Relaxed structures: R-3m NaScO2(0001) on P31c Si3N4(10-10)

10 cells of NaScO2(0001) on 2 of Si3N4(10-10), with [1-100] along [0001]; the film is strained by +2.7% and −1.8% in the plane and −0.1% along its normal. The learned potential PET-MAD placed the film on the substrate, for up to three pairs of terminations. DFT then relaxed up to 6 Å on each side of the interface, with the rest of the substrate held and the rest of the film rigid, and the same atoms of each slab alone.

The interface (96 N, 40 Na, 80 O, 40 Sc and 72 Si atoms), relaxed in r2SCAN+rVV10:
328
Lattice="5.6136 0 0 0 15.4883 0 0 0 56" pbc="T T F"
Si 5.57 0.753 7.517
Si 5.57 8.497 7.517
N 1.598 1.053 7.659
N 1.598 8.797 7.659
N 2.188 3.832 7.793
N 2.188 11.576 7.793
N 4.275 1.631 7.989
N 0.08 6.882 8.008
N 4.275 9.376 7.989
N 0.08 14.626 8.008
Si 2.639 2.337 8.141
Si 2.639 10.081 8.141
N 2.951 6.314 8.365
N 2.951 14.058 8.365
Si 1.681 7.311 8.619
Si 1.681 15.055 8.619
Si 2.659 4.718 9.108
Si 4.455 6.425 9.128
Si 2.659 12.462 9.108
Si 4.455 14.169 9.128
Si 4.406 1.581 9.807
N 4.346 4.861 9.804
Si 4.406 9.325 9.807
N 4.346 12.605 9.804
N 2.893 2.305 9.958
N 2.893 10.049 9.958
N 0.167 2.429 10.296
N 1.585 7.73 10.288
N 4.462 7.704 10.302
N 0.167 10.174 10.296
N 4.462 15.448 10.302
N 1.585 15.474 10.288
N 1.467 4.974 10.422
N 1.467 12.718 10.422
Si 5.582 4.106 10.733
Si 5.582 11.85 10.733
Si 1.6 1.611 10.82
Si 1.6 9.356 10.82
Si 1.617 6.413 11.372
Si 1.617 14.157 11.372
Si 4.442 7.4 11.975
Si 4.442 15.145 11.975
N 0.223 6.506 12.393
N 3.018 6.502 12.37
N 0.223 14.25 12.393
N 3.018 14.246 12.37
N 1.53 1.687 12.541
N 5.298 3.872 12.466
N 1.53 9.431 12.541
N 5.298 11.616 12.466
N 4.337 1.158 12.846
N 4.337 8.902 12.846
Si 5.612 2.301 13.117
Si 5.612 10.045 13.117
Si 5.612 5.221 13.501
Si 5.612 12.966 13.501
Si 2.806 1.349 13.666
Si 2.806 9.093 13.666
Si 2.806 6.173 14.05
Si 2.806 13.917 14.05
N 1.53 5.03 14.321
N 1.53 12.774 14.321
N 4.337 5.559 14.626
N 4.337 13.303 14.626
N 2.491 0 14.701
N 2.491 7.744 14.701
N 3.025 2.628 14.824
N 0.218 2.664 14.803
N 0.218 10.409 14.803
N 3.025 10.372 14.824
Si 1.64 3.558 15.237
Si 1.64 11.303 15.237
Si 4.447 2.557 15.815
Si 4.447 10.301 15.815
Si 2.806 0.222 16.387
Si 4.447 5.501 16.359
Si 2.806 7.966 16.387
Si 4.447 13.245 16.359
N 4.337 1.028 16.632
N 4.337 8.772 16.632
N 1.644 3.872 16.937
N 4.45 3.872 16.937
N 3.025 6.324 16.916
N 1.644 11.616 16.937
N 4.45 11.616 16.937
N 3.025 14.068 16.916
N 0.218 6.324 16.958
N 0.218 14.068 16.958
N 1.53 1.028 17.242
N 1.53 8.772 17.242
Si 5.612 0.222 17.486
Si 1.64 5.501 17.515
Si 5.612 7.966 17.486
Si 1.64 13.245 17.515
Si 1.64 2.557 18.058
Si 1.64 10.301 18.058
Si 4.447 3.558 18.636
Si 4.447 11.303 18.636
N 0.218 2.628 19.05
N 0.218 10.372 19.05
N 3.025 2.664 19.07
N 3.025 10.409 19.07
N 5.298 0 19.172
N 1.53 5.559 19.248
N 5.298 7.744 19.172
N 1.53 13.303 19.248
N 4.337 5.03 19.553
N 4.337 12.774 19.553
Si 5.612 6.173 19.823
Si 5.612 13.917 19.823
Si 5.612 1.349 20.207
Si 5.612 9.093 20.207
Si 2.806 5.221 20.373
Si 2.806 12.966 20.373
Si 2.806 2.301 20.757
Si 2.806 10.045 20.757
N 1.53 1.158 21.027
N 1.53 8.902 21.027
N 4.358 9.463 21.337
N 4.371 1.753 21.352
N 2.502 3.881 21.45
N 2.498 11.624 21.427
N 0.212 6.505 21.509
N 3.027 6.501 21.498
N 0.217 14.256 21.5
N 3.026 14.264 21.463
Si 1.635 7.407 21.923
Si 1.638 15.162 21.901
Si 4.425 6.406 22.513
Si 4.417 14.184 22.477
Si 4.449 1.662 23.091
Si 4.431 9.362 23.062
Si 2.779 11.841 23.133
Si 2.779 4.1 23.173
N 4.264 12.734 23.423
N 4.38 0.019 23.543
N 4.29 4.955 23.476
N 1.649 7.711 23.6
N 4.372 7.727 23.585
N 3.004 10.185 23.596
N 1.669 15.465 23.564
N 3.002 2.45 23.651
N 0.129 10.045 23.919
N 0.139 2.294 24.026
N 1.565 4.89 24.133
N 1.545 12.593 24.081
Si 1.679 1.55 24.232
Si 1.662 9.321 24.168
Si 5.503 4.645 24.739
Si 5.461 12.471 24.698
Si 1.641 14.199 24.712
Si 1.623 6.486 24.811
Si 4.382 15.078 25.195
Si 4.372 7.341 25.261
N 0.096 14.079 25.424
N 0.069 6.314 25.531
Si 5.455 10.072 25.694
N 2.887 14.485 25.838
Si 5.497 2.178 25.854
N 1.515 9.395 25.93
N 1.514 1.449 26.002
N 2.831 6.903 25.974
N 5.005 11.595 26.044
N 5.159 3.769 26.139
N 4.356 8.833 26.17
N 4.332 0.968 26.269
Na 2.768 12.052 26.704
Si 2.728 0.483 26.838
Si 2.766 8.522 26.793
Na 3.27 4.022 27.434
Na 0.516 5.318 27.62
Na 0.224 14.874 27.563
Na 0.297 8.343 27.679
O 2.431 15.414 28.339
O 2.504 8.585 28.411
O 2.481 11.786 28.936
O 5.341 10.106 28.999
O 5.333 0.92 29.137
O 2.531 2.587 29.104
O 2.446 5.515 29.112
O 5.345 13.366 29.065
O 5.281 4.047 29.209
O 5.33 7.01 29.155
Sc 4.343 11.751 29.805
Sc 1.547 10.246 29.93
Sc 1.564 1.036 30.024
Sc 4.356 2.467 30.084
Sc 4.465 8.64 30.13
Sc 1.52 13.215 30.065
Sc 1.534 3.991 30.21
Sc 4.292 5.528 30.166
Sc 1.527 6.982 30.183
Sc 4.508 14.884 30.175
O 3.4 10.178 31.028
O 0.673 8.687 31.136
O 0.664 11.724 31.099
O 3.401 13.317 31.059
O 3.4 0.853 31.164
O 3.385 7.185 31.191
O 0.703 14.833 31.163
O 0.646 2.431 31.262
O 3.422 4.015 31.318
O 0.639 5.596 31.33
Na 2.49 8.686 32.733
Na 5.332 10.231 32.719
Na 2.542 11.743 32.698
Na 5.317 13.276 32.743
Na 2.495 14.854 32.726
Na 5.339 0.927 32.778
Na 2.519 2.438 32.778
Na 5.304 3.998 32.791
Na 2.51 5.555 32.82
Na 5.309 7.11 32.804
O 1.586 0.912 34.337
O 4.393 2.461 34.337
O 1.586 4.01 34.337
O 4.393 5.559 34.337
O 1.586 7.107 34.337
O 4.393 8.656 34.337
O 1.586 10.205 34.337
O 4.393 11.754 34.337
O 1.586 13.303 34.337
O 4.393 14.852 34.337
Sc 3.456 0.912 35.443
Sc 0.649 2.461 35.443
Sc 3.456 4.01 35.443
Sc 0.649 5.559 35.443
Sc 3.456 7.107 35.443
Sc 0.649 8.656 35.443
Sc 3.456 10.205 35.443
Sc 0.649 11.754 35.443
Sc 3.456 13.303 35.443
Sc 0.649 14.852 35.443
O 5.325 0.912 36.549
O 2.519 2.461 36.549
O 5.325 4.009 36.549
O 2.519 5.558 36.549
O 5.325 7.107 36.549
O 2.519 8.656 36.549
O 5.325 10.205 36.549
O 2.519 11.754 36.549
O 5.325 13.302 36.549
O 2.519 14.851 36.549
Na 1.585 0.912 38.118
Na 4.391 2.461 38.118
Na 1.585 4.01 38.118
Na 4.391 5.559 38.118
Na 1.585 7.108 38.118
Na 4.391 8.656 38.118
Na 1.585 10.205 38.118
Na 4.391 11.754 38.118
Na 1.585 13.303 38.118
Na 4.391 14.852 38.118
O 3.458 0.912 39.687
O 0.651 2.461 39.687
O 3.458 4.01 39.687
O 0.651 5.559 39.687
O 3.458 7.107 39.687
O 0.651 8.656 39.687
O 3.458 10.205 39.687
O 0.651 11.754 39.687
O 3.458 13.303 39.687
O 0.651 14.852 39.687
Sc 5.327 0.912 40.793
Sc 2.52 2.461 40.793
Sc 5.327 4.01 40.793
Sc 2.52 5.559 40.793
Sc 5.327 7.107 40.793
Sc 2.52 8.656 40.793
Sc 5.327 10.205 40.793
Sc 2.52 11.754 40.793
Sc 5.327 13.303 40.793
Sc 2.52 14.852 40.793
O 1.583 0.912 41.899
O 4.39 2.461 41.899
O 1.583 4.009 41.899
O 4.39 5.558 41.899
O 1.583 7.107 41.899
O 4.39 8.656 41.899
O 1.583 10.205 41.899
O 4.39 11.754 41.899
O 1.583 13.302 41.899
O 4.39 14.851 41.899
Na 3.454 0.913 43.462
Na 0.677 2.461 43.491
Na 3.454 4.01 43.462
Na 0.677 5.559 43.491
Na 3.454 7.108 43.462
Na 0.677 8.657 43.491
Na 3.454 10.206 43.462
Na 0.677 11.754 43.491
Na 3.454 13.303 43.462
Na 0.677 14.852 43.491
O 5.369 0.913 45.008
O 2.516 2.462 45.04
O 5.369 4.01 45.008
O 2.516 5.559 45.04
O 5.369 7.108 45.008
O 2.516 8.657 45.04
O 5.369 10.206 45.008
O 2.516 11.755 45.04
O 5.369 13.303 45.008
O 2.516 14.852 45.04
Sc 4.393 2.463 46.055
Sc 4.393 5.561 46.055
Sc 4.393 8.659 46.055
Sc 4.393 11.756 46.055
Sc 4.393 14.854 46.055
Sc 1.642 0.915 46.213
Sc 1.642 4.012 46.213
Sc 1.642 7.11 46.213
Sc 1.642 10.208 46.213
Sc 1.642 13.305 46.213
O 3.51 0.913 47.157
O 3.51 4.011 47.157
O 3.51 7.109 47.157
O 3.51 10.206 47.157
O 3.51 13.304 47.157
O 0.612 2.463 47.255
O 0.612 5.561 47.255
O 0.612 8.659 47.255
O 0.612 11.757 47.255
O 0.612 14.854 47.255
Na 5.248 0.914 48.544
Na 5.248 4.012 48.544
Na 5.248 7.11 48.544
Na 5.248 10.207 48.544
Na 5.248 13.305 48.544

The strained slab of R-3m NaScO2(0001) alone (40 Na, 80 O and 40 Sc atoms), relaxed in r2SCAN+rVV10:
160
Lattice="5.6136 0 0 0 15.4883 0 0 0 34.56" pbc="T T F"
Na 0.696 8.849 6.838
Na 3.449 3.864 6.86
Na 0.66 5.568 6.879
Na 3.441 13.182 6.875
Na 0.632 14.987 6.873
O 5.278 4.052 8.13
O 2.489 5.509 8.12
O 5.368 7.14 8.109
O 5.281 13.367 8.137
O 2.475 14.822 8.135
O 5.332 0.913 8.233
O 2.524 2.486 8.235
O 2.457 8.673 8.2
O 5.334 10.215 8.219
O 2.523 11.79 8.244
Sc 1.577 0.944 9.247
Sc 4.387 2.442 9.249
Sc 4.332 8.686 9.177
Sc 1.565 4.001 9.303
Sc 4.354 5.59 9.261
Sc 1.574 7.149 9.29
Sc 1.575 10.245 9.267
Sc 4.381 11.739 9.256
Sc 1.554 13.3 9.303
Sc 4.362 14.875 9.302
O 3.435 7.113 10.335
O 3.43 0.928 10.374
O 0.625 2.48 10.374
O 3.438 4.047 10.365
O 0.608 5.571 10.35
O 0.627 8.651 10.368
O 3.448 10.207 10.364
O 0.616 11.781 10.384
O 3.433 13.327 10.382
O 0.627 14.866 10.379
Na 5.324 0.924 11.949
Na 2.516 2.473 11.949
Na 5.303 4.029 11.943
Na 2.507 5.577 11.95
Na 5.308 7.136 11.93
Na 2.514 8.678 11.938
Na 5.313 10.204 11.929
Na 2.517 11.767 11.949
Na 2.5 14.866 11.949
Na 5.307 13.313 11.95
O 1.583 0.927 13.522
O 4.389 2.475 13.522
O 1.583 4.024 13.522
O 4.389 5.573 13.522
O 1.583 7.122 13.522
O 4.389 8.671 13.522
O 1.583 10.22 13.522
O 4.389 11.768 13.522
O 1.583 13.317 13.522
O 4.389 14.866 13.522
Sc 3.452 0.926 14.628
Sc 0.645 2.475 14.628
Sc 3.452 4.024 14.628
Sc 0.645 5.573 14.628
Sc 3.452 7.122 14.628
Sc 0.645 8.671 14.628
Sc 3.452 10.219 14.628
Sc 0.645 11.768 14.628
Sc 3.452 13.317 14.628
Sc 0.645 14.866 14.628
O 5.322 0.926 15.734
O 2.515 2.475 15.734
O 5.322 4.024 15.734
O 2.515 5.573 15.734
O 5.322 7.122 15.734
O 2.515 8.67 15.734
O 5.322 10.219 15.734
O 2.515 11.768 15.734
O 5.322 13.317 15.734
O 2.515 14.866 15.734
Na 1.581 0.927 17.303
Na 4.388 2.475 17.303
Na 1.581 4.024 17.303
Na 4.388 5.573 17.303
Na 1.581 7.122 17.303
Na 4.388 8.671 17.303
Na 1.581 10.22 17.303
Na 4.388 11.768 17.303
Na 1.581 13.317 17.303
Na 4.388 14.866 17.303
O 3.454 0.927 18.872
O 0.647 2.475 18.872
O 3.454 4.024 18.872
O 0.647 5.573 18.872
O 3.454 7.122 18.872
O 0.647 8.671 18.872
O 3.454 10.22 18.872
O 0.647 11.768 18.872
O 3.454 13.317 18.872
O 0.647 14.866 18.872
Sc 5.323 0.926 19.978
Sc 2.516 2.475 19.978
Sc 5.323 4.024 19.978
Sc 2.516 5.573 19.978
Sc 5.323 7.122 19.978
Sc 2.516 8.671 19.978
Sc 5.323 10.219 19.978
Sc 2.516 11.768 19.978
Sc 5.323 13.317 19.978
Sc 2.516 14.866 19.978
O 1.579 0.926 21.084
O 4.386 2.475 21.084
O 1.579 4.024 21.084
O 4.386 5.573 21.084
O 1.579 7.122 21.084
O 4.386 8.67 21.084
O 1.579 10.219 21.084
O 4.386 11.768 21.084
O 1.579 13.317 21.084
O 4.386 14.866 21.084
Na 3.45 0.927 22.647
Na 3.45 4.025 22.647
Na 3.45 7.122 22.647
Na 3.45 10.22 22.647
Na 3.45 13.318 22.647
Na 0.674 2.476 22.676
Na 0.674 5.574 22.676
Na 0.674 8.671 22.676
Na 0.674 11.769 22.676
Na 0.674 14.867 22.676
O 5.365 0.927 24.193
O 2.512 2.476 24.225
O 5.365 4.025 24.193
O 2.512 5.574 24.225
O 5.365 7.122 24.193
O 2.512 8.671 24.225
O 5.365 10.22 24.193
O 2.512 11.769 24.225
O 5.365 13.318 24.193
O 2.512 14.867 24.225
Sc 4.389 2.478 25.24
Sc 4.389 5.575 25.24
Sc 4.389 8.673 25.24
Sc 4.389 11.771 25.24
Sc 4.389 14.868 25.24
Sc 1.638 0.929 25.398
Sc 1.638 4.027 25.398
Sc 1.638 7.124 25.398
Sc 1.638 10.222 25.398
Sc 1.638 13.32 25.398
O 3.506 0.928 26.342
O 3.506 4.025 26.342
O 3.506 7.123 26.342
O 3.506 10.221 26.342
O 3.506 13.318 26.342
O 0.608 2.478 26.44
O 0.608 5.576 26.44
O 0.608 8.673 26.44
O 0.608 11.771 26.44
O 0.608 14.869 26.44
Na 5.244 0.929 27.729
Na 5.244 4.026 27.729
Na 5.244 7.124 27.729
Na 5.244 10.222 27.729
Na 5.244 13.319 27.729
